Relaxed surfaces of Nd14Cu2P6S7 (Pmmm)

Miller indices refer to the conventional cell with roughly a = 4.1 Å, b = 4.1 Å, c = 41.9 Å. A slab's termination, or an adsorbate's site, needn't be the most stable one. Unless it was free, the lattice is the bulk crystal's, which may come from another functional.

A (001) slab (2 Cu, 14 Nd, 6 P and 7 S atoms), relaxed in r2SCAN with the first 21 atoms held:
29
Lattice="4.0764 0 0 0 4.1187 0 0 0 53.7581" pbc="T T F"
S 2.038 0 13.52
Nd 0 2.059 13.594
Nd 2.038 0 16.294
P 0 2.059 17.013
Cu 2.038 2.059 18.411
Nd 0 0 19.602
Cu 2.038 2.059 20.794
P 0 2.059 22.192
Nd 2.038 0 22.911
Nd 0 2.059 25.611
S 2.038 0 25.685
Nd 2.038 0 28.506
P 0 2.059 28.514
S 2.038 0 31.445
Nd 0 2.059 31.375
S 0 2.059 34.301
Nd 2.038 0 34.384
P 2.038 0 37.249
Nd 0 2.059 37.219
Nd 2.038 0 40.149
S 0 2.059 40.149
S 2.038 0 7.68
Nd 0 2.059 7.981
Nd 2.038 0 10.71
P 0 2.059 10.715
P 2.038 0 43.046
Nd 0 2.059 43.075
Nd 2.038 0 45.8
S 0 2.059 46.075

A (001) slab (2 Cu, 14 Nd, 6 P and 7 S atoms), relaxed in r2SCAN with the first 21 atoms held:
29
Lattice="4.0764 0 0 0 4.1187 0 0 0 53.9141" pbc="T T F"
Cu 2.038 2.059 12.26
P 0 2.059 13.658
Nd 2.038 0 14.377
Nd 0 2.059 17.077
S 2.038 0 17.151
Nd 2.038 0 19.972
P 0 2.059 19.98
Nd 0 2.059 22.842
S 2.038 0 22.911
S 0 2.059 25.767
Nd 2.038 0 25.85
P 2.038 0 28.716
Nd 0 2.059 28.686
Nd 2.038 0 31.616
S 0 2.059 31.616
P 2.038 0 34.516
Nd 0 2.059 34.546
Nd 2.038 0 37.381
S 0 2.059 37.464
S 2.038 0 40.321
Nd 0 2.059 40.39
Nd 2.038 0 7.787
P 0 2.059 8.564
Cu 2.038 2.059 9.863
Nd 0 0 11.055
Nd 2.038 0 43.245
P 0 2.059 43.233
Nd 0 2.059 45.975
S 2.038 0 46.256
